Relaxed surfaces of YN2Zr (P4/nmm)

Miller indices refer to the conventional cell with roughly a = 3.3 Å, c = 9.4 Å. A slab's termination, or an adsorbate's site, needn't be the most stable one. Unless it was free, the lattice is the bulk crystal's, which may come from another functional.

A (001) slab (4 N, 2 Y and 2 Zr atoms), relaxed in r2SCAN:
8
Lattice="3.3478 0 0 0 3.3478 0 0 0 22.2972" pbc="T T F"
Y 2.511 2.511 7.686
N 0.837 0.837 7.754
Zr 0.837 0.837 10.018
N 2.511 2.511 9.975
N 0.837 0.837 12.322
Zr 2.511 2.511 12.28
N 2.511 2.511 14.543
Y 0.837 0.837 14.611

A (001) slab with H added as an adsorbate (1 H, 16 N, 8 Y and 8 Zr atoms), relaxed in r2SCAN with the first 16 atoms held:
33
Lattice="6.6956 0 0 0 6.6956 0 0 0 22.2972" pbc="T T F"
Y 2.511 2.511 6.436
Y 5.859 2.511 6.436
Y 2.511 5.859 6.436
Y 5.859 5.859 6.436
N 0.837 0.837 6.504
N 4.185 0.837 6.504
N 0.837 4.185 6.504
N 4.185 4.185 6.504
N 2.511 2.511 8.725
N 5.859 2.511 8.725
N 2.511 5.859 8.725
N 5.859 5.859 8.725
Zr 0.837 0.837 8.768
Zr 4.185 0.837 8.768
Zr 0.837 4.185 8.768
Zr 4.185 4.185 8.768
N 4.185 0.845 11.038
N 4.185 4.177 11.038
N 0.837 0.832 11.104
Zr 2.442 2.511 11.054
Zr 5.928 2.511 11.054
N 0.837 4.19 11.104
Zr 2.463 5.859 11.053
Zr 5.907 5.859 11.053
N 2.575 5.859 13.162
N 5.794 5.859 13.162
Y 4.185 0.842 13.329
N 2.489 2.511 13.294
N 5.88 2.511 13.294
Y 4.185 4.18 13.329
Y 0.837 0.776 13.548
Y 0.837 4.246 13.548
H 0.837 5.859 15.225

A (001) slab with H added as an adsorbate (1 H, 16 N, 8 Y and 8 Zr atoms), relaxed in r2SCAN with the first 16 atoms held:
33
Lattice="6.6956 0 0 0 6.6956 0 0 0 22.2972" pbc="T T F"
Y 2.511 2.511 6.436
Y 5.859 2.511 6.436
Y 2.511 5.859 6.436
Y 5.859 5.859 6.436
N 0.837 0.837 6.504
N 4.185 0.837 6.504
N 0.837 4.185 6.504
N 4.185 4.185 6.504
N 2.511 2.511 8.725
N 5.859 2.511 8.725
N 2.511 5.859 8.725
N 5.859 5.859 8.725
Zr 0.837 0.837 8.768
Zr 4.185 0.837 8.768
Zr 0.837 4.185 8.768
Zr 4.185 4.185 8.768
N 4.184 4.184 11.045
N 0.837 0.837 11.061
N 4.185 0.837 11.082
Zr 2.481 2.481 11.059
Zr 5.888 2.481 11.058
N 0.837 4.185 11.082
Zr 2.481 5.888 11.058
Zr 5.889 5.889 11.058
N 2.52 2.52 13.234
N 5.849 2.52 13.235
N 2.52 5.849 13.235
N 5.849 5.849 13.236
Y 4.185 4.185 13.349
Y 4.185 0.837 13.405
Y 0.837 4.185 13.405
Y 0.837 0.837 13.609
H 0.844 0.844 15.707
